Relaxed surfaces of Ag2GaAlO4 (P-3m1)

Miller indices refer to the conventional cell with roughly a = 3.0 Å, c = 12.4 Å. A slab's termination, or an adsorbate's site, needn't be the most stable one. Unless it was free, the lattice is the bulk crystal's, which may come from another functional.

A (10-10) slab (10 Ag, 5 Al, 5 Ga and 20 O atoms), relaxed in r2SCAN+rVV10:
40
Lattice="2.9219 0 0 0 12.3201 0 0 0 26.2085" pbc="T T F"
Ag 0 9.245 7.138
O 0 11.358 7.075
O 0 7.153 7.379
Ga 1.461 12.15 7.953
Al 1.461 6.421 8.204
O 0 1.03 8.698
Ag 0 3.143 8.834
O 0 5.265 8.898
Ag 1.461 9.252 9.743
O 1.461 11.343 9.71
O 1.461 7.155 9.88
Ga 0 0.063 10.511
Al 0 6.163 10.638
O 1.461 1.046 11.375
Ag 1.461 3.131 11.395
O 1.461 5.218 11.436
O 0 11.331 12.235
O 0 7.112 12.295
Ag 0 9.223 12.269
Ga 1.461 0 13.104
Al 1.461 6.16 13.104
Ag 0 3.097 13.939
O 0 5.208 13.913
O 0 0.989 13.973
O 1.461 7.102 14.773
Ag 1.461 9.19 14.813
O 1.461 11.274 14.834
Al 0 6.157 15.57
Ga 0 12.257 15.698
O 1.461 5.165 16.328
O 1.461 0.977 16.499
Ag 1.461 3.068 16.465
O 0 7.055 17.311
Ag 0 9.177 17.374
O 0 11.29 17.51
Al 1.461 5.899 18.005
Ga 1.461 0.17 18.256
O 0 5.168 18.83
O 0 0.962 19.133
Ag 0 3.075 19.071

A (10-10) slab (14 Ag, 7 Al, 7 Ga and 28 O atoms), relaxed in r2SCAN+rVV10 with the first 18 atoms held:
56
Lattice="2.9219 0 0 0 12.3201 0 0 0 31.2693" pbc="T T F"
Ga 1.461 0 13.104
Al 1.461 6.16 13.104
O 0 1.026 13.948
Ag 0 3.12 13.948
O 0 5.22 13.948
O 1.461 7.1 14.791
Ag 1.461 9.2 14.791
O 1.461 11.294 14.791
Ga 0 0 15.635
Al 0 6.16 15.635
O 1.461 1.026 16.478
Ag 1.461 3.12 16.478
O 1.461 5.22 16.478
O 0 7.1 17.322
Ag 0 9.2 17.322
O 0 11.294 17.322
Ga 1.461 0 18.165
Al 1.461 6.16 18.165
Ag 0 9.242 7.135
O 0 11.355 7.07
O 0 7.15 7.384
Ga 1.461 12.148 7.947
Al 1.461 6.419 8.209
O 0 1.028 8.691
Ag 0 3.14 8.833
O 0 5.263 8.905
Ag 1.461 9.25 9.739
O 1.461 11.341 9.703
O 1.461 7.153 9.886
Ga 0 0.061 10.507
Al 0 6.162 10.642
O 1.461 1.046 11.367
Ag 1.461 3.127 11.396
O 1.461 5.215 11.446
O 0 11.336 12.226
O 0 7.109 12.298
Ag 0 9.226 12.261
O 0 0.985 19.043
Ag 0 3.095 19.008
O 0 5.211 18.971
O 1.461 7.105 19.824
Ag 1.461 9.193 19.873
O 1.461 11.274 19.903
Al 0 6.158 20.627
Ga 0 12.259 20.762
O 1.461 5.168 21.384
Ag 1.461 3.07 21.531
O 1.461 0.979 21.566
O 0 7.058 22.364
Ag 0 9.18 22.436
O 0 11.292 22.578
Al 1.461 5.901 23.061
Ga 1.461 0.172 23.322
O 0 5.17 23.886
Ag 0 3.078 24.134
O 0 0.965 24.2
